Relaxed structures: Na2ZnFeF6

In Na2ZnFeF6, a fraction x of the Fe atoms was replaced by Cu. Every composition used one cell of 20 atoms with 2 of these sites, and the atoms and the lattice relaxed.

Na2ZnFeF6 (Amm2), spin-polarized, relaxed in PBEsol (VASP):
{"group": "Amm2", "cell": {"a": 14.897, "b": 3.012, "c": 10.238}, "sites": [["F", "2a", 0, 0, 0.9223], ["F", "2b", 0.5, 0, 0.9237], ["F", "4c", 0.095, 0, 0.6296], ["F", "4c", 0.1544, 0, 0.3707], ["F", "4c", 0.2497, 0, 0.0769], ["F", "4c", 0.3434, 0, 0.3657], ["F", "4c", 0.4056, 0, 0.6344], ["Fe", "4c", 0.3749, 0, 0.9999], ["Na", "2a", 0, 0, 0.2543], ["Na", "2b", 0.5, 0, 0.2533], ["Na", "4c", 0.2504, 0, 0.746], ["Zn", "4c", 0.1245, 0, 0.9999]]}
